Relaxed structures: Fm-3m CaO(100) on P21/m Zn3Mo2O9(10-2)

8 cells of CaO(100) on 1 of Zn3Mo2O9(10-2), with [011] along [010]; the film is strained by +4.6% and +1.7% in the plane and −1.3% along its normal. The learned potential PET-MAD placed the film on the substrate, for up to three pairs of terminations. DFT then relaxed up to 6 Å on each side of the interface, with the rest of the substrate held and the rest of the film rigid, and the same atoms of each slab alone.

The interface (64 Ca, 20 Mo, 154 O and 30 Zn atoms), relaxed in r2SCAN+rVV10:
268
Lattice="7.0909 0 0 0 13.7823 0 0 0 51.84" pbc="T T F"
O 1.777 5.531 6.784
O 0.218 9.21 6.831
O 3.32 9.203 6.835
Zn 5.314 9.259 7.268
Mo 1.769 9.637 7.628
O 1.773 11.38 7.838
Mo 1.773 4.695 8.248
O 5.312 10.93 8.216
O 0.215 3.723 8.356
O 3.33 3.72 8.365
O 5.321 7.656 8.355
O 1.771 0.929 8.468
Zn 5.32 3.902 8.819
Zn 0.089 1.559 8.946
Zn 3.451 1.567 8.947
Zn 1.773 12.884 9.051
O 1.767 8.939 9.247
O 5.318 2.025 9.279
O 3.891 13.198 9.266
O 6.745 13.189 9.263
O 1.77 5.912 9.521
Mo 5.315 12.167 9.466
O 5.317 5.36 10.037
Mo 5.319 7.129 10.024
Zn 1.772 7.539 10.588
O 1.774 11.95 10.816
O 3.887 7.732 10.872
O 6.75 7.731 10.875
O 0.32 1.89 11.031
O 3.226 1.894 11.032
O 5.315 11.388 11.044
Zn 5.317 2.002 11.258
Mo 1.772 2.423 11.907
O 1.769 4.172 11.959
O 5.318 3.554 12.435
Mo 1.773 11.228 12.408
O 5.318 0.515 12.492
O 1.773 7.424 12.562
O 0.341 10.195 12.629
O 3.205 10.195 12.629
Zn 5.318 10.486 12.767
Zn 0 8.042 13.011
Zn 3.545 8.042 13.011
Zn 1.773 5.599 13.256
O 3.886 5.89 13.395
O 6.75 5.89 13.395
O 1.773 1.787 13.531
O 5.318 8.661 13.462
Mo 5.318 4.857 13.616
O 1.773 12.531 13.588
O 5.318 11.921 14.091
Mo 5.318 13.684 14.138
Zn 1.773 0.28 14.773
O 3.886 0.472 15.026
O 6.751 0.472 15.026
O 1.773 4.674 14.962
O 5.318 4.136 15.217
O 0.34 8.337 15.154
O 3.205 8.337 15.154
Zn 5.318 8.53 15.407
Mo 1.773 8.908 16.041
O 1.773 10.671 16.088
Mo 1.773 3.953 16.564
O 5.318 7.023 16.648
O 5.318 10.061 16.591
O 1.773 0.149 16.718
O 0.341 2.92 16.785
O 3.205 2.92 16.785
Zn 5.318 3.211 16.923
Zn 0 0.767 17.168
Zn 3.545 0.767 17.168
Zn 1.773 12.107 17.412
O 5.318 1.386 17.618
O 3.886 12.397 17.551
O 6.75 12.397 17.551
O 1.773 5.256 17.744
O 1.773 8.295 17.687
Mo 5.318 11.364 17.772
O 5.318 4.646 18.247
Mo 5.318 6.409 18.295
Zn 1.773 6.787 18.929
O 1.773 11.181 19.118
O 3.886 6.98 19.182
O 6.751 6.98 19.182
O 0.34 1.062 19.31
O 3.205 1.062 19.31
O 5.318 10.643 19.373
Zn 5.318 1.255 19.563
Mo 1.773 1.633 20.197
O 1.773 3.396 20.244
O 5.318 2.786 20.747
Mo 1.773 10.46 20.72
O 5.318 13.53 20.804
O 1.773 6.656 20.874
O 0.341 9.427 20.941
O 3.205 9.427 20.941
Zn 5.318 9.718 21.079
Zn 0 7.275 21.324
Zn 3.545 7.275 21.324
Zn 1.773 4.832 21.568
O 3.886 5.122 21.707
O 6.75 5.122 21.707
O 1.773 1.02 21.843
O 5.318 7.894 21.774
O 1.745 11.828 21.819
Mo 5.323 4.089 21.944
O 5.442 11.181 22.325
Mo 5.363 12.908 22.434
Zn 1.788 13.25 23.098
O 1.704 3.902 23.327
O 3.88 13.352 23.333
O 0.383 7.93 23.352
O 6.789 13.492 23.355
O 5.351 3.336 23.531
O 3.189 7.705 23.521
Zn 5.305 8.002 23.707
O 1.927 10.283 24.107
Mo 1.785 8.521 24.238
O 5.56 6.314 24.555
O 5.261 9.7 24.592
Mo 1.839 3.185 24.921
O 3.215 2.067 25
O 1.797 13.194 25.129
Zn 3.645 0.069 25.298
Zn 7.067 0.134 25.343
O 0.364 2.259 25.392
Zn 5.33 2.604 25.395
Zn 1.938 11.294 25.786
O 5.333 0.692 25.892
O 1.569 8.201 25.96
O 2.174 4.42 26.102
Mo 5.391 6.038 26.299
Mo 5.486 10.107 26.312
O 7.011 11.129 26.283
O 5.001 4.279 26.351
O 3.864 11.079 26.358
O 3.768 6.842 26.49
O 5.839 8.35 26.605
O 0.077 5.984 26.704
Zn 1.949 6.321 26.666
Ca 0.27 8.073 28.395
O 5.405 10.053 28.36
Ca 0.131 4.446 28.521
Ca 3.671 4.426 28.509
O 5.352 6.217 28.481
Ca 3.671 8.085 28.478
Ca 3.776 1.135 28.568
Ca 0.126 1.16 28.579
O 1.915 2.823 28.642
O 1.982 6.369 28.637
O 1.902 9.826 28.614
Ca 0.185 11.637 28.607
Ca 3.638 11.63 28.609
O 1.92 13.245 28.58
O 5.487 2.79 28.688
O 5.485 13.239 28.716
Ca 5.459 6.321 30.836
O 0.105 8.066 30.805
O 3.739 8.076 30.842
O 3.688 1.147 30.912
O 0.169 1.151 30.921
Ca 1.926 2.865 30.909
Ca 5.466 2.877 30.93
O 0.145 4.62 30.871
O 3.691 4.598 30.882
Ca 1.924 6.31 30.885
Ca 1.915 9.779 30.883
Ca 5.468 9.793 30.896
O 0.14 11.484 30.918
O 3.695 11.487 30.926
Ca 5.471 13.231 30.942
Ca 1.925 13.253 30.926
Ca 0.149 1.162 33.252
Ca 3.694 1.162 33.252
O 1.922 2.884 33.252
O 5.467 2.884 33.252
Ca 0.149 4.607 33.252
Ca 3.694 4.607 33.252
O 1.922 6.33 33.252
O 5.467 6.33 33.252
Ca 0.149 8.053 33.252
Ca 3.694 8.053 33.252
O 1.922 9.775 33.252
O 5.467 9.775 33.252
Ca 0.149 11.498 33.252
Ca 3.694 11.498 33.252
O 1.922 13.221 33.252
O 5.467 13.221 33.252
O 0.149 1.162 35.618
O 3.694 1.162 35.618
Ca 1.922 2.884 35.618
Ca 5.467 2.884 35.618
O 0.149 4.607 35.618
O 3.694 4.607 35.618
Ca 1.922 6.33 35.618
Ca 5.467 6.33 35.618
O 0.149 8.053 35.618
O 3.694 8.053 35.618
Ca 1.922 9.775 35.618
Ca 5.467 9.775 35.618
O 0.149 11.498 35.618
O 3.694 11.498 35.618
Ca 1.922 13.221 35.618
Ca 5.467 13.221 35.618
Ca 0.149 1.162 37.984
Ca 3.694 1.162 37.984
O 1.922 2.884 37.984
O 5.467 2.884 37.984
Ca 0.149 4.607 37.984
Ca 3.694 4.607 37.984
O 1.922 6.33 37.984
O 5.467 6.33 37.984
Ca 0.149 8.053 37.984
Ca 3.694 8.053 37.984
O 1.922 9.775 37.984
O 5.467 9.775 37.984
Ca 0.149 11.498 37.984
Ca 3.694 11.498 37.984
O 1.922 13.221 37.984
O 5.467 13.221 37.984
O 0.149 1.162 40.351
O 3.694 1.162 40.351
Ca 1.922 2.884 40.351
Ca 5.467 2.884 40.351
O 0.149 4.607 40.351
O 3.694 4.607 40.351
Ca 1.922 6.33 40.351
Ca 5.467 6.33 40.351
O 0.149 8.053 40.351
O 3.694 8.053 40.351
Ca 1.922 9.775 40.351
Ca 5.467 9.775 40.351
O 0.149 11.498 40.351
O 3.694 11.498 40.351
Ca 1.922 13.221 40.351
Ca 5.467 13.221 40.351
Ca 0.151 1.161 42.712
Ca 3.696 1.161 42.712
O 1.919 2.884 42.706
O 5.464 2.884 42.706
Ca 0.151 4.607 42.712
Ca 3.696 4.607 42.712
O 1.919 6.329 42.706
O 5.464 6.329 42.706
Ca 0.151 8.053 42.712
Ca 3.696 8.053 42.712
O 1.919 9.775 42.706
O 5.464 9.775 42.706
Ca 0.151 11.498 42.712
Ca 3.696 11.498 42.712
O 1.919 13.22 42.706
O 5.464 13.22 42.706
O 0.147 1.158 45.011
O 3.693 1.158 45.011
Ca 1.922 2.882 45.032
Ca 5.467 2.882 45.032
O 0.147 4.604 45.011
O 3.693 4.604 45.011
Ca 1.922 6.327 45.032
Ca 5.467 6.327 45.032
O 0.147 8.049 45.011
O 3.693 8.049 45.011
Ca 1.922 9.773 45.032
Ca 5.467 9.773 45.032
O 0.147 11.495 45.011
O 3.693 11.495 45.011
Ca 1.922 13.219 45.032
Ca 5.467 13.219 45.032

The strained slab of Fm-3m CaO(100) alone (64 Ca and 64 O atoms), relaxed in r2SCAN+rVV10:
128
Lattice="7.0909 0 0 0 13.7823 0 0 0 30.24" pbc="T T F"
Ca 0.141 1.158 6.898
Ca 3.686 1.158 6.898
O 1.912 2.881 6.914
O 5.458 2.881 6.914
Ca 0.141 4.603 6.898
Ca 3.686 4.603 6.898
O 1.912 6.326 6.914
O 5.458 6.326 6.914
Ca 0.141 8.049 6.898
Ca 3.686 8.049 6.898
O 1.912 9.772 6.914
O 5.458 9.772 6.914
Ca 0.141 11.494 6.898
Ca 3.686 11.494 6.898
O 1.912 13.217 6.914
O 5.458 13.217 6.914
O 0.14 1.158 9.206
O 3.685 1.158 9.206
Ca 1.913 2.88 9.217
Ca 5.458 2.88 9.217
O 0.14 4.604 9.206
O 3.685 4.604 9.206
Ca 1.913 6.326 9.217
Ca 5.458 6.326 9.217
O 0.14 8.05 9.206
O 3.685 8.05 9.206
Ca 1.913 9.772 9.217
Ca 5.458 9.772 9.217
O 0.14 11.495 9.206
O 3.685 11.495 9.206
Ca 1.913 13.217 9.217
Ca 5.458 13.217 9.217
Ca 0.14 1.159 11.571
Ca 3.686 1.159 11.571
O 1.913 2.881 11.571
O 5.458 2.881 11.571
Ca 0.14 4.604 11.571
Ca 3.686 4.604 11.571
O 1.913 6.327 11.571
O 5.458 6.327 11.571
Ca 0.14 8.05 11.571
Ca 3.686 8.05 11.571
O 1.913 9.773 11.571
O 5.458 9.773 11.571
Ca 0.14 11.495 11.571
Ca 3.686 11.495 11.571
O 1.913 13.218 11.571
O 5.458 13.218 11.571
O 0.14 1.159 13.938
O 3.686 1.159 13.938
Ca 1.913 2.881 13.938
Ca 5.458 2.881 13.938
O 0.14 4.604 13.938
O 3.686 4.604 13.938
Ca 1.913 6.327 13.938
Ca 5.458 6.327 13.938
O 0.14 8.05 13.938
O 3.686 8.05 13.938
Ca 1.913 9.773 13.938
Ca 5.458 9.773 13.938
O 0.14 11.495 13.938
O 3.686 11.495 13.938
Ca 1.913 13.218 13.938
Ca 5.458 13.218 13.938
Ca 0.14 1.159 16.304
Ca 3.686 1.159 16.304
O 1.913 2.881 16.304
O 5.458 2.881 16.304
Ca 0.14 4.604 16.304
Ca 3.686 4.604 16.304
O 1.913 6.327 16.304
O 5.458 6.327 16.304
Ca 0.14 8.05 16.304
Ca 3.686 8.05 16.304
O 1.913 9.773 16.304
O 5.458 9.773 16.304
Ca 0.14 11.495 16.304
Ca 3.686 11.495 16.304
O 1.913 13.218 16.304
O 5.458 13.218 16.304
O 0.14 1.159 18.67
O 3.686 1.159 18.67
Ca 1.913 2.881 18.67
Ca 5.458 2.881 18.67
O 0.14 4.604 18.67
O 3.686 4.604 18.67
Ca 1.913 6.327 18.67
Ca 5.458 6.327 18.67
O 0.14 8.05 18.67
O 3.686 8.05 18.67
Ca 1.913 9.773 18.67
Ca 5.458 9.773 18.67
O 0.14 11.495 18.67
O 3.686 11.495 18.67
Ca 1.913 13.218 18.67
Ca 5.458 13.218 18.67
Ca 0.142 1.159 21.032
Ca 3.687 1.159 21.032
O 1.91 2.881 21.026
O 5.456 2.881 21.026
Ca 0.142 4.604 21.032
Ca 3.687 4.604 21.032
O 1.91 6.326 21.026
O 5.456 6.326 21.026
Ca 0.142 8.05 21.032
Ca 3.687 8.05 21.032
O 1.91 9.772 21.026
O 5.456 9.772 21.026
Ca 0.142 11.495 21.032
Ca 3.687 11.495 21.032
O 1.91 13.218 21.026
O 5.456 13.218 21.026
O 0.139 1.155 23.33
O 3.684 1.155 23.33
O 0.139 4.601 23.33
O 3.684 4.601 23.33
O 0.139 8.046 23.33
O 3.684 8.046 23.33
O 0.139 11.492 23.33
O 3.684 11.492 23.33
Ca 1.913 2.879 23.352
Ca 5.459 2.879 23.352
Ca 1.913 6.325 23.352
Ca 5.459 6.325 23.352
Ca 1.913 9.77 23.352
Ca 5.459 9.77 23.352
Ca 1.913 13.216 23.352
Ca 5.459 13.216 23.352
